Relaxed structures: P-43m Cu3TaTe4(100) on Pm-3m BaSnO3(100)

2 cells of Cu3TaTe4(100) on 4 of BaSnO3(100), with [010] along [011]; the film is strained by −1.3% and −1.3% in the plane and +0.9% along its normal. The learned potential PET-MAD placed the film on the substrate, for up to three pairs of terminations. DFT then relaxed up to 6 Å on each side of the interface, with the rest of the substrate held and the rest of the film rigid, and the same atoms of each slab alone.

The strained slab of P-43m Cu3TaTe4(100) alone (24 Cu, 8 Ta and 32 Te atoms), relaxed in r2SCAN+rVV10:
64
Lattice="4.1233 4.1233 0 -8.2465 8.2465 0 0 0 38.4" pbc="T T F"
Cu -0.013 2.071 7.68
Te -2.045 6.211 8.676
Te 1.886 6.219 8.741
Te -6.035 10.304 8.741
Te -2.104 10.312 8.677
Ta -4.136 6.2 10.247
Ta -0.013 2.077 10.302
Cu 2.048 4.138 10.268
Cu -2.055 4.189 10.268
Cu -6.218 8.211 10.269
Cu -2.075 8.261 10.252
Te -0.007 4.235 11.825
Te -0.008 8.169 11.811
Te -4.14 8.355 11.811
Te -4.144 12.289 11.825
Cu -0.015 2.078 13.24
Cu -4.138 6.201 13.24
Te -1.983 6.197 14.671
Te 1.956 6.203 14.673
Te -6.106 10.32 14.671
Te -2.167 10.326 14.673
Ta -0.012 2.074 16.217
Cu -2.077 4.138 16.221
Cu 2.048 4.138 16.219
Ta -4.136 6.197 16.217
Cu -6.201 8.261 16.221
Cu -2.075 8.261 16.219
Te -0.018 4.224 17.765
Te -0.014 8.173 17.768
Te -4.141 8.348 17.765
Te -4.137 12.296 17.768
Cu -0.015 2.078 19.199
Cu -4.138 6.201 19.199
Te -1.983 6.197 20.629
Te 1.956 6.203 20.631
Te -6.106 10.32 20.629
Te -2.167 10.326 20.631
Ta -0.012 2.074 22.175
Cu -2.077 4.138 22.18
Cu 2.048 4.138 22.178
Ta -4.136 6.197 22.175
Cu -6.201 8.261 22.18
Cu -2.075 8.261 22.178
Te -0.018 4.224 23.724
Te -0.014 8.173 23.727
Te -4.141 8.348 23.724
Te -4.137 12.296 23.727
Cu -0.015 2.078 25.157
Cu -4.138 6.201 25.157
Te -1.98 6.204 26.569
Te 1.952 6.204 26.584
Te -6.105 10.317 26.582
Te -2.171 10.316 26.574
Cu 2.049 4.136 28.146
Cu -2.024 4.16 28.136
Ta -4.135 6.197 28.092
Cu -6.248 8.239 28.137
Cu -2.072 8.259 28.131
Ta -0.013 2.073 28.151
Te 4.096 4.103 29.724
Te -0.002 4.167 29.724
Te 0.003 8.106 29.669
Te -4.154 8.414 29.664
Cu -4.149 6.2 30.739

The interface (20 Ba, 24 Cu, 60 O, 20 Sn, 8 Ta and 32 Te atoms), relaxed in r2SCAN+rVV10:
164
Lattice="4.1233 4.1233 0 -8.2465 8.2465 0 0 0 57.6" pbc="T T F"
O -0.001 2.059 6.937
O -2.059 4.122 6.937
O 2.064 4.122 6.937
O -4.124 6.182 6.937
O -0.001 6.182 6.937
O -6.182 8.245 6.937
O -2.059 8.245 6.937
O -4.124 10.306 6.937
Sn 2.06 2.06 6.955
Sn -2.063 6.184 6.955
Sn 2.06 6.184 6.955
Sn -2.063 10.307 6.955
Ba -0.002 4.12 8.928
Ba -4.125 8.243 8.928
Ba -0.002 8.243 8.928
Ba -4.125 12.366 8.928
O 2.062 2.061 8.982
O -2.062 6.184 8.982
O 2.062 6.184 8.982
O -2.062 10.307 8.982
O 0.001 2.061 11.038
O -2.059 4.122 11.038
O 2.064 4.122 11.038
O -4.122 6.184 11.038
Sn -2.061 6.183 11.043
O 0.001 6.184 11.038
Sn 2.062 6.183 11.043
O -6.183 8.245 11.038
O -2.059 8.245 11.038
Sn -6.184 10.306 11.043
O -4.123 10.308 11.038
Sn -2.061 10.306 11.043
Ba 0 0 13.098
O -2.062 2.062 13.098
O 2.062 2.062 13.098
Ba -4.123 4.123 13.098
Ba 0 4.123 13.098
O -6.185 6.185 13.098
O -2.062 6.185 13.098
Ba -4.123 8.246 13.098
Sn -2.062 2.062 15.16
O 0 2.062 15.16
Sn 2.062 2.062 15.16
O -2.062 4.123 15.16
O 2.062 4.123 15.16
Sn -6.185 6.185 15.16
O -4.123 6.185 15.16
Sn -2.062 6.185 15.16
O 0 6.185 15.16
O -6.185 8.246 15.16
O -2.062 8.246 15.16
O -4.123 10.308 15.16
Ba 0 0 17.221
O -2.062 2.062 17.221
O 2.062 2.062 17.221
Ba -4.123 4.123 17.221
Ba 0 4.123 17.221
O -6.185 6.185 17.221
O -2.062 6.185 17.221
Ba -4.123 8.246 17.221
Sn -2.062 2.062 19.283
O 0 2.062 19.283
Sn 2.062 2.062 19.283
O -2.062 4.123 19.283
O 2.062 4.123 19.283
Sn -6.185 6.185 19.283
O -4.123 6.185 19.283
Sn -2.062 6.185 19.283
O 0 6.185 19.283
O -6.185 8.246 19.283
O -2.062 8.246 19.283
O -4.123 10.308 19.283
Ba 0 0 21.33
O -2.062 2.062 21.339
O 2.038 2.089 21.349
Ba -4.124 4.124 21.33
Ba 0 4.124 21.324
O -6.186 6.185 21.326
O -2.038 6.159 21.349
Ba -4.123 8.247 21.333
Sn -2.062 2.063 23.408
O -0.021 2.072 23.426
Sn 2.06 2.064 23.426
O -2.06 4.104 23.441
O 2.059 4.145 23.441
Sn -6.185 6.186 23.387
O -4.121 6.182 23.358
Sn -2.06 6.186 23.426
O 0.02 6.177 23.427
O -2.056 8.246 23.36
O -6.191 8.25 23.36
O -4.127 10.314 23.359
Ba 0 4.125 25.349
Ba -4.206 4.209 25.375
O -6.185 6.186 25.403
O -2.074 6.206 25.441
Ba -8.164 8.168 25.375
Ba -4.124 8.249 25.378
O -6.176 10.289 25.44
O -2.061 2.061 25.526
Cu -2.069 2.07 27.38
Te 0.115 2.068 28.647
Te -4.085 6.212 28.635
Te -0.132 6.211 28.644
Te -4.182 10.315 28.636
Ta -2.071 2.079 30.175
Cu -0.01 4.141 30.194
Cu 4.108 4.113 30.2
Cu -4.128 4.167 30.197
Ta -6.195 6.202 30.194
Cu -4.133 8.263 30.202
Te 2.046 4.059 31.733
Te -2.067 4.223 31.732
Te -2.066 8.169 31.744
Te -6.2 8.359 31.744
Cu -2.072 2.08 33.165
Cu -6.196 6.203 33.165
Te 0.083 2.075 34.595
Te -4.04 6.199 34.595
Te -0.101 6.205 34.597
Te -4.224 10.328 34.597
Cu -0.011 0.017 36.146
Ta -2.07 2.076 36.141
Cu -4.135 4.14 36.146
Cu -0.009 4.14 36.143
Ta -6.193 6.199 36.141
Cu -4.132 8.263 36.143
Te 2.052 4.052 37.693
Te -2.075 4.226 37.689
Te -2.071 8.175 37.693
Te -6.199 8.35 37.689
Cu -2.072 2.08 39.123
Cu -6.196 6.203 39.123
Te 0.083 2.075 40.554
Te -4.04 6.199 40.554
Te -0.101 6.205 40.556
Te -4.224 10.328 40.556
Cu -0.011 0.017 42.104
Ta -2.07 2.076 42.1
Cu -4.135 4.14 42.104
Cu -0.009 4.14 42.102
Ta -6.193 6.199 42.1
Cu -4.132 8.263 42.102
Te -2.075 4.226 43.648
Te -6.199 8.35 43.648
Te 2.052 4.052 43.651
Te -2.071 8.175 43.651
Cu -2.072 2.08 45.082
Cu -6.196 6.203 45.082
Te 0.084 2.072 46.506
Te -4.037 6.207 46.494
Te -0.105 6.206 46.508
Te -4.228 10.318 46.498
Ta -6.192 6.199 48.016
Ta -2.07 2.075 48.075
Cu -0.009 4.138 48.07
Cu 4.065 4.118 48.061
Cu -4.081 4.162 48.061
Cu -4.129 8.261 48.055
Te 2.038 4.105 49.649
Te -2.06 4.169 49.649
Te -2.055 8.108 49.593
Te -6.211 8.416 49.588
Cu -2.083 10.325 50.664
